Relaxed surfaces of Mg2Cr3TiS8 (R-3m)

Miller indices refer to the conventional cell with roughly a = 7.3 Å, c = 17.7 Å. A slab's termination, or an adsorbate's site, needn't be the most stable one. Unless it was free, the lattice is the bulk crystal's, which may come from another functional.

A (01-12) slab (12 Cr, 8 Mg, 32 S and 4 Ti atoms, net moment 40 μB), relaxed in r2SCAN with the first 26 atoms held:
56
Lattice="7.2555 0 0 0 14.4463 0 0 0 24.9378" pbc="T T F"
S 1.658 5.319 11.064
S 5.598 5.319 11.064
S 1.658 12.542 11.064
S 5.598 12.542 11.064
Cr 0 3.547 11.199
Ti 0 7.158 11.199
Cr 0 10.77 11.199
Ti 0 14.381 11.199
S 1.658 1.774 11.333
S 5.598 1.774 11.333
S 1.658 8.998 11.333
S 5.598 8.998 11.333
Mg 3.628 5.331 12.469
Mg 3.628 12.554 12.469
S 0 3.352 13.631
S 0 10.575 13.631
S 0 0.109 13.672
S 0 7.332 13.672
Cr 1.814 1.725 13.758
Cr 5.442 1.725 13.758
S 3.628 3.34 13.844
Cr 1.814 8.948 13.758
Cr 5.442 8.948 13.758
S 3.628 10.564 13.844
S 3.628 0.097 13.885
S 3.628 7.32 13.885
Mg 1.44 8.975 8.293
S 3.37 7.13 8.401
S 3.352 10.874 8.359
S 3.56 3.899 8.458
S 3.552 14.082 8.525
S 7.204 7.056 8.659
S 7.204 10.91 8.73
S 7.124 14.141 8.736
S 7.173 3.811 8.776
Cr 1.735 5.377 8.777
Cr 5.347 5.393 8.762
Cr 1.719 12.6 8.787
Cr 5.322 12.552 8.769
Mg 3.62 1.788 9.719
Mg 3.772 9.019 9.882
Mg 0.209 5.135 15.215
Mg 7.215 12.567 15.178
Ti 3.452 3.222 16.121
S 1.843 1.653 16.225
Cr 3.827 7.179 16.237
S 5.234 9.151 16.23
Ti 3.558 11.003 16.161
Cr 3.591 14.371 16.219
S 5.244 1.749 16.288
S 2.023 8.886 16.272
S 2.355 5.266 16.545
Mg 7.143 7.794 16.504
S 5.194 12.646 16.55
S 1.941 12.653 16.584
S 5.758 5.813 16.768

A (10-11) slab (12 Cr, 8 Mg, 32 S and 4 Ti atoms, net moment 40 μB), relaxed in r2SCAN:
56
Lattice="7.2232 0 0 -0.0649 12.5481 0 0 0 26.5393" pbc="T T F"
Cr 5.593 7.366 7.79
S 3.355 0.016 8.739
S 1.681 2.869 8.714
S 3.762 6.396 8.848
S 0.112 0.03 8.91
S 5.364 9.354 8.943
S 5.362 3.124 8.953
S -0.008 6.232 8.99
S 1.813 9.415 8.958
Mg 1.986 5.012 9.604
Mg 5.255 11.66 9.668
Ti 3.486 2.011 9.878
Ti 0.078 8.428 10.146
Cr 7.163 2.01 10.196
Cr 1.69 11.513 10.228
Cr 5.377 5.187 10.271
Cr 3.573 8.365 10.302
S 1.774 1.042 11.434
S 5.389 7.296 11.484
S 5.348 1.149 11.641
S 3.608 4.099 11.593
S 6.986 4.036 11.699
S 3.436 10.384 11.699
S 1.795 7.516 11.773
S 0.14 10.366 11.777
Mg 1.704 5.224 12.706
Mg 5.376 11.492 12.751
Cr 5.307 3.072 13.217
Cr 1.787 9.439 13.322
Mg 1.717 1.019 13.788
Mg 5.389 7.287 13.834
S 3.658 2.126 14.84
S 6.954 2.145 14.762
S 5.298 4.994 14.766
S 0.107 8.474 14.84
S 3.485 8.412 14.947
S 1.745 11.361 14.898
S 1.705 5.214 15.055
S 5.319 11.468 15.105
Cr 3.52 4.145 16.237
Cr 5.403 0.997 16.311
Cr 1.717 7.323 16.268
Cr 7.153 10.5 16.343
Ti 7.016 4.083 16.394
Ti 3.608 10.5 16.661
Mg 1.838 0.85 16.872
Mg 5.107 7.498 16.936
S 7.102 6.279 17.549
S 5.28 3.095 17.582
S 1.73 3.156 17.597
S 1.732 9.387 17.586
S 6.981 12.481 17.629
S 3.331 6.115 17.691
S 5.413 9.641 17.825
S 3.738 12.495 17.801
Cr 1.501 5.144 18.75

A (01-12) slab (6 Cr, 4 Mg, 16 S and 2 Ti atoms, net moment 20 μB), relaxed in r2SCAN with the first 14 atoms held:
28
Lattice="7.2232 0 0 0 7.2555 0 0 0 23.7756" pbc="T T F"
S 5.483 1.97 9.902
S 5.483 5.286 9.902
Cr 0.032 3.628 10.036
Ti 3.644 3.628 10.036
S 1.805 1.97 10.171
S 1.805 5.286 10.171
Mg 5.471 0 11.307
S 0.227 3.628 12.469
S 3.47 3.628 12.51
Cr 1.854 1.814 12.596
Cr 1.854 5.442 12.596
S 0.239 0 12.681
S 3.482 0 12.723
Mg 5.461 3.628 13.885
S 3.871 0 7.342
S 6.931 0 7.295
Cr 5.415 1.792 7.642
S 7.008 3.628 7.63
Cr 5.415 5.463 7.642
S 3.753 3.628 7.712
Mg 1.784 0 8.534
Cr 3.479 0 15.049
Ti 6.928 0 15.014
S 1.702 1.642 15.104
S 1.702 5.614 15.104
S 5.116 1.737 15.443
Mg 3.081 3.628 15.376
S 5.116 5.519 15.443

A (02-21) slab (12 Cr, 8 Mg, 32 S and 4 Ti atoms, net moment 40 μB), relaxed in r2SCAN with the first 22 atoms held:
56
Lattice="7.2555 0 0 -3.6278 11.9538 0 0 0 27.0725" pbc="T T F"
Cr 1.814 2.713 11.323
Cr 5.442 2.713 11.323
Cr 3.628 8.69 11.323
Mg 0 10.847 11.707
S 0 1.216 11.938
S 3.628 1.297 12.135
S -1.97 7.146 12.204
S 1.97 7.146 12.204
Ti 3.628 5.426 12.87
S 1.97 3.707 13.536
S 5.286 3.707 13.536
S 3.628 9.556 13.605
S 0 9.636 13.802
Mg 0 0.006 14.033
Cr 3.628 2.163 14.417
Cr -1.814 8.14 14.417
Cr 1.814 8.14 14.417
Mg 0 4.319 14.8
S 3.628 6.643 15.031
S 0 6.723 15.228
S 1.97 0.619 15.297
S 5.286 0.619 15.297
S 1.625 4.441 7.116
S 0.032 10.549 7.333
S 3.656 10.75 7.562
Mg 3.731 0.801 8.101
Cr 0.285 3.27 8.431
Cr -1.741 9.337 8.378
Cr 1.8 9.357 8.394
Mg 2.876 5.546 8.742
S 0.05 7.787 8.699
S 5.668 1.807 9.039
S 3.628 7.834 9.018
S 1.742 1.614 9.167
Ti -3.591 11.886 9.595
S -2.009 10.271 10.542
S 2.013 10.301 10.524
S 0.02 4.194 10.567
S 3.617 4.235 10.678
Mg -0.026 6.687 10.833
Ti 0.043 10.89 16.113
S 3.611 3.039 16.71
S -1.631 9.14 16.658
S 1.633 9.058 16.726
S 0.044 3.062 16.827
Mg 3.302 5.443 17.203
Cr 1.871 1.492 17.426
Cr -0.081 7.466 17.48
Mg 3.62 10.112 17.506
Cr 5.465 1.64 17.578
S 3.663 0.132 18.208
S 5.327 6.224 18.328
S 0.07 0.313 18.397
Ti -0.5 4.484 18.593
S 1.376 5.914 18.676
S 5.698 2.916 19.7

A (01-15) slab (12 Cr, 8 Mg, 32 S and 4 Ti atoms, net moment 38.1 μB), relaxed in r2SCAN with the first 22 atoms held:
56
Lattice="7.2555 0 0 3.6278 12.0124 0 0 0 27.0121" pbc="T T F"
Cr 1.814 2.641 11.333
Cr 5.442 2.641 11.333
Ti 7.256 8.648 11.333
Mg 3.628 6.453 11.704
S 7.256 4.168 11.912
S 3.628 4.067 12.099
S 5.598 10.254 12.239
S 8.914 10.254 12.239
Cr 7.256 11.915 12.872
S 1.97 1.563 13.506
S 5.286 1.563 13.506
S 7.256 7.751 13.645
S 3.628 7.649 13.833
Mg 7.256 5.364 14.041
Ti 3.628 3.17 14.411
Cr 5.442 9.176 14.411
Cr 9.069 9.176 14.411
Mg 7.256 0.976 14.782
S 7.256 10.702 14.99
S 3.628 10.601 15.177
S 1.97 4.776 15.317
S 5.286 4.776 15.317
S 1.39 1.027 7.14
S 3.759 7.03 7.278
S 7.392 6.67 7.713
Mg 3.793 4.903 8.203
Cr 5.577 8.095 8.4
Cr 9.207 8.159 8.363
Ti 7.591 2.288 8.604
S 3.895 9.788 8.766
Mg 5.924 11.633 8.869
S 7.349 9.659 9.01
S 5.68 3.704 9.057
S 1.87 3.922 9.269
Cr 7.336 5.447 9.781
S 5.632 6.994 10.47
S 8.932 7.09 10.502
S 3.566 1.071 10.708
S 7.302 1.148 10.651
Mg 3.583 10.698 10.936
Cr 3.64 6.399 15.998
S 9.25 8.069 16.615
S 3.57 2.223 16.716
S 5.235 8.135 16.662
S 7.285 2.185 16.872
Mg 7.049 11.842 17.201
Cr 1.825 3.789 17.41
Mg 7.232 7.045 17.421
Ti 3.568 9.877 17.386
Cr 5.414 3.657 17.559
S 3.618 5.199 18.088
S 7.295 4.949 18.424
S 8.987 10.927 18.386
S 5.024 11.294 18.483
Cr 6.726 0.747 18.62
S 5.585 2.355 19.526

A (01-15) slab (24 Cr, 16 Mg, 64 S and 8 Ti atoms, net moment 80 μB), relaxed in r2SCAN:
112
Lattice="12.5483 0 0 -4.1952 13.8914 0 0 0 27.0121" pbc="T T F"
S 6.64 0.005 7.909
S 3.464 10.613 7.896
S -0.791 3.553 8.018
S 5.413 3.67 7.963
Cr 3.395 4.802 8.035
S 4.435 6.87 7.972
S -2.928 10.483 8.011
S -2.091 6.967 8.336
S -4.185 13.878 8.361
Mg 9.687 2.866 8.872
Mg 7.52 9.906 8.86
Cr -1.256 9.134 9.029
Cr -2.283 12.542 9.024
Ti 3.8 12.515 8.987
Cr 0.835 2.118 9.057
Cr -0.229 5.646 9.054
Ti 6.027 5.603 9.11
Mg 5.262 1.489 9.158
Mg 3.116 8.624 9.153
S -0.292 11.274 9.376
S 2.9 0.857 9.597
S 1.738 4.318 9.557
S 0.792 7.844 9.598
S 8.189 4.562 9.723
S 7.243 7.666 9.719
S 9.371 0.688 9.782
S 6.085 11.561 9.785
Cr 9.322 6.607 10.406
Cr 7.237 13.55 10.455
S -2.149 8.641 11.125
S -3.26 12.439 11.144
S -0.048 1.708 11.213
S -1.222 5.513 11.196
S 5.261 5.373 11.278
S 3.15 12.318 11.262
S 6.285 1.889 11.385
S 4.181 8.851 11.382
Mg 0.796 11.613 11.458
Mg 2.933 4.668 11.618
Ti 2.023 0.592 11.936
Cr 8.263 0.597 11.949
Cr 7.229 4.046 11.945
Ti -0.047 7.579 11.927
Cr 6.16 7.574 11.942
Cr 5.116 11.02 11.95
Mg 9.319 10.382 12.406
Mg 11.394 3.455 12.459
S 8.12 6.244 12.517
S 6.026 13.186 12.557
S 9.096 2.74 12.71
S 7.005 9.695 12.698
S 3.077 2.641 12.899
S 1.936 6.443 12.897
S 0.98 9.622 12.869
S -0.16 13.371 12.87
Cr 5.153 1.536 13.506
Cr 3.05 8.521 13.506
S 7.224 0.435 14.143
S 6.268 3.614 14.115
S 5.127 7.416 14.113
S 4.168 10.577 14.142
S 1.199 0.362 14.315
S -0.892 7.317 14.302
S 0.084 3.813 14.495
S -2.018 10.762 14.455
Mg 9.358 6.601 14.553
Mg 7.238 13.566 14.607
Cr 2.044 2.483 15.07
Ti 8.251 2.477 15.085
Cr 0.975 6.011 15.067
Cr -0.059 9.46 15.063
Ti 6.18 9.465 15.076
Cr -1.107 12.928 15.062
Mg 5.271 5.389 15.394
S 4.023 1.206 15.63
S 1.919 8.168 15.627
Mg 3.213 12.335 15.555
S 2.943 4.684 15.734
S 9.426 4.544 15.816
S 8.252 8.348 15.799
S 0.858 11.63 15.75
S 10.353 1.416 15.887
S 7.268 11.51 15.868
Cr 11.43 3.449 16.606
Cr 9.32 10.399 16.557
S -1.168 9.369 17.231
S -2.077 12.387 17.227
S 0.961 2.391 17.293
S 0.015 5.495 17.289
S 7.412 2.213 17.414
S 5.304 9.2 17.415
S 6.465 5.739 17.455
S 4.3 12.674 17.636
Mg 5.088 1.433 17.859
Ti 2.176 4.453 17.902
Mg 2.942 8.567 17.854
Cr 9.459 0.923 17.983
Cr 8.433 4.411 17.959
Cr 7.369 7.939 17.955
Ti 0.208 11.433 18.025
Cr 6.292 11.406 17.988
Mg -1.483 7.191 18.141
Mg 0.683 0.151 18.152
S 10.295 3.089 18.676
S 8.193 10.07 18.651
S 3.769 3.187 19.04
Cr 4.809 5.254 18.977
S 2.791 6.387 19.049
S 8.995 6.504 18.995
S 6.936 13.465 19.001
S 1.563 10.052 19.103
S 0.545 13.335 19.116

A (11-23) slab (24 Cr, 16 Mg, 64 S and 8 Ti atoms, net moment 80 μB), relaxed in r2SCAN:
112
Lattice="12.5483 0 0 4.1205 13.8462 0 0 0 27.0523" pbc="T T F"
S 2.796 6.817 7.833
S 13.48 3.671 7.893
S 16.497 13.65 7.9
Cr 4.865 7.767 7.952
S 3.938 9.847 7.998
S 9.412 6.603 8.204
S 10.481 10.095 8.256
S 11.517 13.562 8.304
S 8.272 3.106 8.408
Mg 11.91 5.596 8.473
Mg 14.131 12.967 8.479
Mg 2.844 4.654 9.04
Cr 7.428 5.285 9.012
Mg 5.073 11.781 9.031
Cr 9.609 12.248 9.017
Cr 12.223 1.953 9.056
Ti 8.807 8.666 9.06
Cr 14.709 8.725 9.081
S 4.427 0.539 9.229
Ti 6.535 1.727 9.18
S 6.622 7.551 9.441
S 7.569 10.932 9.495
S 5.328 3.988 9.578
S 13.622 10.812 9.683
S 12.68 7.618 9.786
S 11.194 3.929 10.041
S 10.348 0.851 10.1
Cr 11.58 9.687 10.398
Cr 9.25 2.829 10.669
S 0.841 1.611 11.097
S 10.378 11.681 11.123
S 9.537 8.614 11.235
Mg 3.206 0.892 11.311
S 8.112 4.846 11.332
S 2.953 8.41 11.251
S 7.222 1.73 11.37
S 1.96 5.011 11.405
S 4.135 12.044 11.352
Mg 5.298 7.792 11.497
Cr 8.306 10.658 11.879
Ti 14.712 10.666 11.92
Cr 6.07 3.782 11.98
Cr 13.563 7.151 12.022
Cr 11.557 0.32 12.077
Ti 12.548 3.687 12.094
Mg 11.573 13.38 12.358
Mg 9.39 6.495 12.493
S 12.653 9.345 12.531
S 10.508 2.435 12.735
S 7.277 12.688 12.683
S 4.11 2.63 12.823
S 5.056 5.771 12.848
S 6.339 9.575 12.796
S 13.855 12.808 12.842
S 11.684 5.899 12.916
Cr 5.225 11.628 13.484
Cr 3.016 4.658 13.568
S 9.105 10.388 14.136
S 6.934 3.479 14.211
S 3.185 10.515 14.204
S 4.131 13.656 14.229
S 6.16 0.006 14.317
S 14.45 6.712 14.257
S 13.512 3.599 14.369
S 8.136 6.941 14.521
Mg 11.399 9.792 14.56
Mg 9.216 2.907 14.694
Cr 5.112 2.12 14.976
Cr 7.226 9.135 15.03
Ti 8.241 12.599 14.958
Ti 6.078 5.62 15.132
Cr 14.719 12.505 15.072
Cr 12.484 5.629 15.173
Mg 2.943 8.494 15.555
S 6.281 11.275 15.648
S 9.447 0.71 15.682
Mg 0.914 1.548 15.741
S 4.107 4.243 15.7
S 12.677 11.44 15.72
S 11.253 7.673 15.818
S 5.288 7.876 15.801
S 10.411 4.606 15.929
S 3.279 0.83 15.955
Cr 11.54 13.457 16.383
Cr 9.209 6.6 16.655
S 6.321 1.589 16.953
S 9.596 12.358 17.011
S 8.109 8.669 17.266
S 7.168 5.474 17.37
S 15.461 12.299 17.474
S 13.22 5.355 17.557
S 14.167 8.736 17.611
S 12.241 1.901 17.823
Ti 10.133 0.713 17.873
Cr 4.446 0.487 17.996
Cr 11.18 4.039 18.035
Mg 3.168 4.506 18.021
Cr 6.08 7.562 17.972
Ti 11.983 7.621 17.992
Cr 13.361 11.002 18.04
Mg 5.397 11.632 18.013
Mg 6.659 3.32 18.573
Mg 8.879 10.69 18.579
S 12.518 13.18 18.644
S 9.273 2.724 18.749
S 10.308 6.192 18.797
S 11.377 9.683 18.848
S 4.303 6.44 19.054
Cr 3.376 8.519 19.1
S 4.292 2.636 19.153
S 5.445 9.47 19.219
S 7.309 12.616 19.159
